Relaxed surfaces of Rh4AlZn3 (Im-3m)

Miller indices refer to the conventional cell with roughly a = 5.9 Å. A slab's termination, or an adsorbate's site, needn't be the most stable one. Unless it was free, the lattice is the bulk crystal's, which may come from another functional.

A (110) slab (3 Al, 12 Rh and 9 Zn atoms), relaxed in PBEsol with the first 8 atoms held:
24
Lattice="5.1464 0 0 -1.7155 4.852 0 0 0 24.8449" pbc="T T F"
Rh 0.858 1.213 11.372
Zn 3.431 1.213 11.372
Zn 0 3.639 11.372
Rh 2.573 3.639 11.372
Al 0 0 13.473
Rh 2.573 0 13.473
Rh -0.858 2.426 13.473
Zn 1.715 2.426 13.473
Zn 3.498 1.166 7.105
Zn -0.067 3.686 7.105
Rh 0.91 1.286 7.279
Rh 2.521 3.566 7.279
Zn 0 0 9.279
Rh 2.573 0 9.257
Rh -0.858 2.426 9.257
Al 1.715 2.426 9.326
Rh 0.851 1.204 15.572
Zn 3.426 1.216 15.562
Zn 0.004 3.636 15.562
Rh 2.58 3.648 15.572
Rh 2.573 0 17.616
Rh -0.858 2.426 17.616
Al 1.715 2.426 17.64
Zn 0 0 17.758

A (211) slab (5 Al, 20 Rh and 15 Zn atoms), relaxed in PBEsol with the first 16 atoms held:
40
Lattice="5.1464 0 0 0 8.404 0 0 0 25.2571" pbc="T T F"
Zn 0 0 10.809
Rh 2.573 0 10.809
Al 0 4.202 10.809
Rh 2.573 4.202 10.809
Rh 0.858 2.101 12.022
Zn 3.431 2.101 12.022
Rh 0.858 6.303 12.022
Zn 3.431 6.303 12.022
Al 1.715 0 13.235
Rh 4.289 0 13.235
Zn 1.715 4.202 13.235
Rh 4.289 4.202 13.235
Zn 0 2.101 14.448
Rh 2.573 2.101 14.448
Zn 0 6.303 14.448
Rh 2.573 6.303 14.448
Zn 5.137 2.122 7.203
Zn 5.137 6.281 7.203
Rh 2.571 2.033 7.316
Rh 2.571 6.371 7.316
Rh 0.84 0 8.345
Zn 3.487 4.202 8.273
Al 3.454 0 8.395
Rh 0.895 4.202 8.396
Zn 1.686 2.092 9.627
Rh 4.273 2.118 9.616
Zn 1.686 6.312 9.627
Rh 4.273 6.286 9.616
Rh 0.884 0 15.627
Zn 3.465 0 15.641
Rh 0.859 4.202 15.645
Al 3.446 4.202 15.595
Zn 1.67 2.107 16.944
Rh 4.274 2.119 16.903
Zn 1.67 6.297 16.944
Rh 4.274 6.284 16.903
Al 5.125 0 17.941
Rh 2.721 4.202 17.89
Rh 2.562 0 17.964
Zn 0.148 4.202 18.075

A (321) slab (7 Al, 28 Rh and 21 Zn atoms), relaxed in PBEsol with the first 24 atoms held:
56
Lattice="5.1464 0 0 -1.7155 12.8373 0 0 0 24.6633" pbc="T T F"
Rh 0.858 3.209 10.346
Zn 3.431 3.209 10.346
Zn 0 9.628 10.346
Rh 2.573 9.628 10.346
Zn 1.715 0.917 11.14
Rh 4.289 0.917 11.14
Rh 0.858 7.336 11.14
Al 3.431 7.336 11.14
Zn 1.715 5.043 11.935
Rh 4.289 5.043 11.935
Rh 0.858 11.462 11.935
Zn 3.431 11.462 11.935
Al 0 2.751 12.729
Rh 2.573 2.751 12.729
Rh -0.858 9.169 12.729
Zn 1.715 9.169 12.729
Rh 0.858 0.458 13.523
Zn 3.431 0.458 13.523
Zn 0 6.877 13.523
Rh 2.573 6.877 13.523
Rh 0.858 4.585 14.317
Zn 3.431 4.585 14.317
Al 0 11.003 14.317
Rh 2.573 11.003 14.317
Zn 3.428 5.977 7.213
Zn -0.144 12.4 7.199
Rh 0.876 5.841 7.319
Rh 2.444 12.312 7.383
Zn 3.477 10.028 7.923
Al 1.744 3.646 8.014
Rh 4.277 3.706 8.008
Rh 0.877 10.178 8.043
Zn 1.759 7.839 8.637
Zn 0.036 1.417 8.664
Rh 2.598 1.384 8.704
Rh -0.821 7.789 8.767
Zn -0.017 5.502 9.598
Rh 2.558 5.531 9.592
Rh -0.89 11.935 9.575
Al 1.681 11.925 9.637
Zn 1.745 2.285 15.074
Rh 4.324 2.293 15.068
Rh 0.887 8.708 15.084
Zn 3.462 8.7 15.06
Al 1.686 6.397 15.921
Rh 4.272 6.407 15.944
Rh 0.824 12.812 15.934
Zn 3.38 12.799 15.997
Rh 2.566 4.12 16.645
Rh -0.821 10.508 16.601
Zn -0.024 4.175 16.769
Zn 1.733 10.567 16.76
Al 3.418 1.862 17.341
Rh 2.583 8.236 17.319
Rh 0.844 1.885 17.355
Zn 0.026 8.257 17.458

A (310) slab (6 Al, 24 Rh and 18 Zn atoms), relaxed in PBEsol with the first 16 atoms held:
48
Lattice="5.9425 0 0 -2.9712 9.3959 0 0 0 24.6755" pbc="T T F"
Zn 0 1.879 10.928
Al 2.971 1.879 10.928
Rh -1.486 6.577 10.928
Rh 1.486 6.577 10.928
Rh 1.486 0 11.868
Rh 4.457 0 11.868
Zn 0 4.698 11.868
Zn 2.971 4.698 11.868
Rh 1.486 2.819 12.808
Rh 4.457 2.819 12.808
Zn 0 7.517 12.808
Al 2.971 7.517 12.808
Zn 0 0.94 13.747
Zn 2.971 0.94 13.747
Rh -1.486 5.638 13.747
Rh 1.486 5.638 13.747
Zn 0 9.286 7.262
Rh -1.414 4.789 7.358
Rh 1.414 4.789 7.358
Al 2.971 9.218 7.417
Zn 0 2.793 8.009
Zn 2.971 2.858 7.979
Rh -1.468 7.441 8.105
Rh 1.468 7.441 8.105
Rh 1.499 0.992 8.986
Rh 4.443 0.992 8.986
Zn 2.971 5.634 9.106
Al 0 5.622 9.151
Rh 1.492 3.719 9.976
Rh 4.451 3.719 9.976
Zn 0 8.467 9.965
Zn 2.971 8.464 9.974
Zn 2.971 3.744 14.709
Al 0 3.75 14.697
Rh -1.506 8.477 14.684
Rh 1.506 8.477 14.684
Zn 0 6.592 15.552
Zn 2.971 6.563 15.611
Rh 1.486 1.835 15.694
Rh 4.457 1.835 15.694
Rh -1.443 4.74 16.524
Rh 1.443 4.74 16.524
Al 0 9.365 16.542
Zn 0 0.02 16.685
Rh -1.443 7.523 17.341
Rh 1.443 7.523 17.341
Zn 0 2.896 17.437
Zn 2.971 2.958 17.396
